Relaxed surfaces of SrAu11Ge (C2/m)

Miller indices refer to the conventional cell with roughly a = 5.5 Å, b = 13.4 Å, c = 7.3 Å, beta = 105.1°. A slab's termination, or an adsorbate's site, needn't be the most stable one. Unless it was free, the lattice is the bulk crystal's, which may come from another functional.

A (110) slab (22 Au, 2 Ge and 2 Sr atoms), relaxed in r2SCAN with the first 13 atoms held:
26
Lattice="7.1471 0 0 -0.7058 7.1347 0 0 0 25.1686" pbc="T T F"
Au -0.513 6.454 10.728
Au 4.677 0.396 11.027
Au 0.75 3.963 11.027
Sr 4.324 3.963 11.027
Au 2.014 1.473 11.327
Au 6.634 1.958 12.534
Au 2.137 6.131 12.635
Au 5.1 6.399 13.302
Au 3.971 1.387 13.495
Ge 0.045 4.954 13.495
Au 2.137 3.51 13.687
Au 5.1 3.778 14.355
Au 1.308 0.816 14.456
Au 3.626 3.742 8.035
Au 6.382 4.164 8.495
Au 4.573 6.171 8.598
Au 3.443 1.131 8.671
Ge 1.441 2.694 8.869
Au 6.4 1.465 9.055
Au 1.815 5.752 9.245
Au 5.923 1.237 15.709
Sr 2.969 5.917 15.941
Au -0.534 5.951 15.991
Au 3.272 2.308 16.104
Au 0.806 3.447 16.24
Au 5.363 3.758 17.122

A (110) slab (22 Au, 2 Ge and 2 Sr atoms), relaxed in r2SCAN with the first 13 atoms held:
26
Lattice="7.1471 0 0 -0.7058 7.1347 0 0 0 25.1686" pbc="T T F"
Au 3.626 3.742 6.785
Au 6.382 4.164 7.245
Au 4.573 6.171 7.348
Au 3.443 1.131 7.421
Ge 1.441 2.694 7.619
Au 6.4 1.465 7.805
Au 1.815 5.752 7.995
Au -0.513 6.454 9.478
Au 4.677 0.396 9.777
Au 0.75 3.963 9.777
Sr 4.324 3.963 9.777
Au 2.014 1.473 10.077
Au 6.634 1.958 11.284
Au 2.087 6.37 11.602
Ge -0.064 5.084 11.878
Au 5.083 6.633 12.2
Au 3.915 1.603 12.269
Au 2.17 3.787 12.492
Au 5.065 3.969 12.922
Au 1.346 1.222 13.527
Au 5.888 1.48 14.492
Au -0.524 6.228 14.779
Sr 2.998 6.168 14.802
Au 3.313 2.586 14.941
Au 0.871 3.805 15.039
Au 5.418 4.005 15.771

A (110) slab with CO2H added as an adsorbate (22 Au, 1 C, 2 Ge, 1 H, 2 O and 2 Sr atoms), relaxed in r2SCAN with the first 13 atoms held:
30
Lattice="7.1471 0 0 -0.7058 7.1347 0 0 0 25.1686" pbc="T T F"
Au 3.626 3.742 6.785
Au 6.382 4.164 7.245
Au 4.573 6.171 7.348
Au 3.443 1.131 7.421
Ge 1.441 2.694 7.619
Au 6.4 1.465 7.805
Au 1.815 5.752 7.995
Au -0.513 6.454 9.478
Au 4.677 0.396 9.777
Au 0.75 3.963 9.777
Sr 4.324 3.963 9.777
Au 2.014 1.473 10.077
Au 6.634 1.958 11.284
Au 2.146 6.445 11.736
Ge -0.07 5.324 11.765
Au 3.971 1.763 12.225
Au 4.918 6.588 12.271
Au 2.09 3.805 12.411
Au 5.432 3.94 13.123
Au 1.392 1.198 13.48
Au 5.916 1.49 14.496
Au -0.546 6.197 14.648
Au 3.323 2.707 14.792
Au 0.693 3.66 14.884
Sr 2.879 6.192 15.013
Au 5.377 4.068 16.025
O 3.369 5.73 17.373
C 4.215 4.839 17.52
O 4.419 4.349 18.746
H 3.811 4.818 19.347

A (110) slab (22 Au, 2 Ge and 2 Sr atoms), relaxed in r2SCAN with the first 13 atoms held:
26
Lattice="7.1471 0 0 -0.7058 7.1347 0 0 0 25.1686" pbc="T T F"
Au 3.626 3.742 6.785
Au 6.382 4.164 7.245
Au 4.573 6.171 7.348
Au 3.443 1.131 7.421
Ge 1.441 2.694 7.619
Au 6.4 1.465 7.805
Au 1.815 5.752 7.995
Au -0.513 6.454 9.478
Au 4.677 0.396 9.777
Au 0.75 3.963 9.777
Sr 4.324 3.963 9.777
Au 2.014 1.473 10.077
Au 6.634 1.958 11.284
Au 2.05 6.341 11.543
Ge -0.076 4.999 11.904
Au 5.138 6.633 12.191
Au 3.904 1.557 12.276
Au 2.157 3.78 12.53
Au 5.003 3.968 12.924
Au 1.336 1.212 13.533
Au 5.882 1.467 14.493
Au -0.522 6.219 14.788
Sr 3.003 6.17 14.777
Au 3.315 2.562 14.945
Au 0.896 3.816 15.09
Au 5.427 3.987 15.761

A (110) slab with CO2H added as an adsorbate (22 Au, 1 C, 2 Ge, 1 H, 2 O and 2 Sr atoms), relaxed in r2SCAN with the first 13 atoms held:
30
Lattice="7.1471 0 0 -0.7058 7.1347 0 0 0 25.1686" pbc="T T F"
Au 3.626 3.742 6.785
Au 6.382 4.164 7.245
Au 4.573 6.171 7.348
Au 3.443 1.131 7.421
Ge 1.441 2.694 7.619
Au 6.4 1.465 7.805
Au 1.815 5.752 7.995
Au -0.513 6.454 9.478
Au 4.677 0.396 9.777
Au 0.75 3.963 9.777
Sr 4.324 3.963 9.777
Au 2.014 1.473 10.077
Au 6.634 1.958 11.284
Au 1.931 6.192 11.374
Au 5.076 6.443 12.053
Au 3.888 1.424 12.241
Au 1.94 3.548 12.311
Au 5.186 3.85 12.837
Ge 0.093 5.499 13.037
Au 1.403 0.994 13.544
Au 5.939 1.432 14.26
Au 3.356 2.591 14.758
Au 0.871 3.62 14.937
Sr 3.148 6.025 14.858
Au -0.347 6.241 15.348
Au 5.472 3.824 15.782
O 4.079 6.705 16.899
O 6.259 6.995 17.351
C 5.036 7.045 17.634
H 5.503 0.293 18.64
